Relaxed point defects in AgCu3I4 (Pmn21)

Each is one defect in a periodic cell, named by the atoms that it adds and removes. Nearby atoms may have rearranged, and its site needn't be the most stable one. Unless it was free, the lattice is the bulk crystal's, which may come from another functional.

One interstitial H atom (Ag6Cu18HI24, charge +1), loosely relaxed in r2SCAN:
49
Lattice="0 7.5134 -7.1584 8.679 0 -7.1584 -8.679 -7.5134 -7.1584" pbc="T T T"
I -0.003 -1.25 -18.603
Cu 0.025 1.244 -17.876
I 0.015 -6.083 -15.273
I -2.313 -2.573 -15.295
I 0.01 1.446 -15.279
I 6.392 4.965 -15.307
I -4.32 1.224 -15.027
I 4.355 1.233 -15.011
Ag -0.007 -1.222 -14.447
Cu -2.169 2.556 -14.382
Cu -2.152 -4.983 -14.313
Cu -4.377 -1.292 -14.331
Cu 2.186 2.543 -14.347
I -2.129 2.564 -11.757
I -2.035 -5.02 -11.709
I 2.081 -4.999 -11.716
I -4.348 -1.452 -11.731
I 4.331 -1.435 -11.73
I 2.144 2.559 -11.74
I 6.629 2.551 -11.721
I 4.33 6.066 -11.717
I 0.002 -1.456 -11.546
H 0.019 0.311 -10.956
Cu -2.253 -2.643 -10.757
Cu 2.142 4.982 -10.757
Ag -4.355 -6.327 -10.681
Cu 2.239 -2.619 -10.728
Cu -6.525 -2.547 -10.746
Cu 6.495 4.969 -10.743
Ag -4.36 1.14 -10.641
Ag 4.396 1.173 -10.646
Cu 0.008 1.894 -10.561
I -2.293 -2.533 -8.157
I 2.262 4.944 -8.15
I -6.384 -2.587 -8.14
I 2.279 -2.557 -8.143
I 0.017 1.418 -8.075
I 4.353 1.218 -7.852
Cu -6.478 -4.996 -7.157
Cu -4.376 -1.29 -7.166
Cu 4.319 -1.307 -7.153
Cu -2.159 2.562 -7.168
Ag -0.001 -1.276 -7.1
Cu 2.211 2.544 -7.139
Ag -0.005 6.3 -7.102
I 2.064 2.544 -4.548
I -0.02 -1.223 -4.296
Cu -2.193 -2.539 -3.591
Cu -0.007 1.301 -3.541

One interstitial H atom (Ag6Cu18HI24, charge -1), loosely relaxed in r2SCAN:
49
Lattice="0 7.5134 -7.1584 8.679 0 -7.1584 -8.679 -7.5134 -7.1584" pbc="T T T"
I -0.02 -1.177 -18.609
I 0.02 -6.106 -15.391
I -2.36 -2.595 -15.385
I 6.463 4.982 -15.356
I 0.019 1.345 -15.185
I -4.286 1.199 -15.063
I 4.314 1.236 -15.081
Cu -2.144 -4.997 -14.439
Ag 0 -1.419 -14.442
Cu -4.394 -1.309 -14.314
Cu -2.135 2.544 -14.306
Cu 2.173 2.574 -14.325
I -2.15 -5.028 -11.849
I 2.206 -5.015 -11.849
I -4.32 -1.509 -11.764
I 6.605 2.543 -11.804
I 4.276 -1.46 -11.731
I -0.015 -1.026 -11.658
I -2.093 2.597 -11.706
I 2.088 2.584 -11.719
I 4.364 6.066 -11.746
Cu -6.565 -2.478 -10.915
Ag 4.352 1.141 -10.786
Cu -0.022 1.392 -10.759
Cu 2.161 5.003 -10.797
Cu 6.569 4.966 -10.818
Ag -4.391 -6.328 -10.708
Ag -4.303 1.057 -10.745
Cu 0.034 -5.096 -10.399
Cu -1.227 -2.974 -10.355
Cu 1.267 -2.954 -10.4
H 0.038 -3.693 -9.547
I -6.36 -2.598 -8.275
I -0.011 1.388 -8.169
I 2.249 4.949 -8.189
I -2.36 -2.536 -8.05
I 2.369 -2.518 -8.075
I 4.339 1.23 -7.962
Cu -6.486 -4.992 -7.279
Cu -2.197 2.55 -7.266
Ag -0.004 -1.301 -7.187
Cu 4.437 -1.253 -7.182
Cu 2.165 2.514 -7.237
Cu -4.426 -1.26 -7.128
Ag 0.03 6.317 -7.047
I 2.038 2.545 -4.629
I -0.006 -1.244 -4.362
Cu -2.221 -2.464 -3.668
Cu -0.03 1.265 -3.674

One interstitial H atom (Ag6Cu18HI24, atomic moments summing to 0.8 μB), relaxed in r2SCAN:
49
Lattice="0 7.5134 -7.1584 8.679 0 -7.1584 -8.679 -7.5134 -7.1584" pbc="T T T"
I -0.034 -1.194 -18.609
I 0.023 -6.113 -15.357
I -2.353 -2.578 -15.41
I 6.424 4.97 -15.351
I 0.015 1.375 -15.212
I 4.344 1.235 -15.064
I -4.29 1.202 -15.04
Cu -2.135 -4.97 -14.473
Ag -0.013 -1.398 -14.482
Cu -4.367 -1.316 -14.294
Cu -2.144 2.543 -14.304
Cu 2.194 2.539 -14.314
I -2.167 -5.051 -11.861
I 2.19 -5.028 -11.848
I 6.616 2.508 -11.767
I 4.335 6.058 -11.757
I -4.274 -1.532 -11.739
I 4.258 -1.486 -11.717
I -0.005 -1.025 -11.664
I -2.082 2.58 -11.701
I 2.11 2.578 -11.713
Cu -6.553 -2.493 -10.919
Cu 6.519 4.938 -10.873
Cu 2.157 4.999 -10.764
Ag -4.413 -6.373 -10.674
Ag -4.289 1.046 -10.712
Ag 4.358 1.128 -10.743
Cu 0.018 1.427 -10.727
Cu 0.012 -5.162 -10.451
Cu -1.363 -2.925 -10.485
Cu 1.351 -2.922 -10.471
H -0.007 -3.632 -9.8
I -6.357 -2.587 -8.266
I 2.261 4.959 -8.158
I -2.321 -2.541 -8.097
I 2.316 -2.534 -8.086
I 0.005 1.417 -8.144
I 4.339 1.243 -7.921
Cu -6.48 -4.989 -7.304
Cu 4.425 -1.251 -7.178
Cu 2.178 2.549 -7.184
Cu -2.162 2.572 -7.205
Cu -4.429 -1.26 -7.124
Ag -0.015 -1.225 -7.103
Ag -0.004 6.287 -7.065
I 2.064 2.537 -4.597
I 0.001 -1.243 -4.303
Cu -2.209 -2.477 -3.658
Cu 0.001 1.273 -3.642
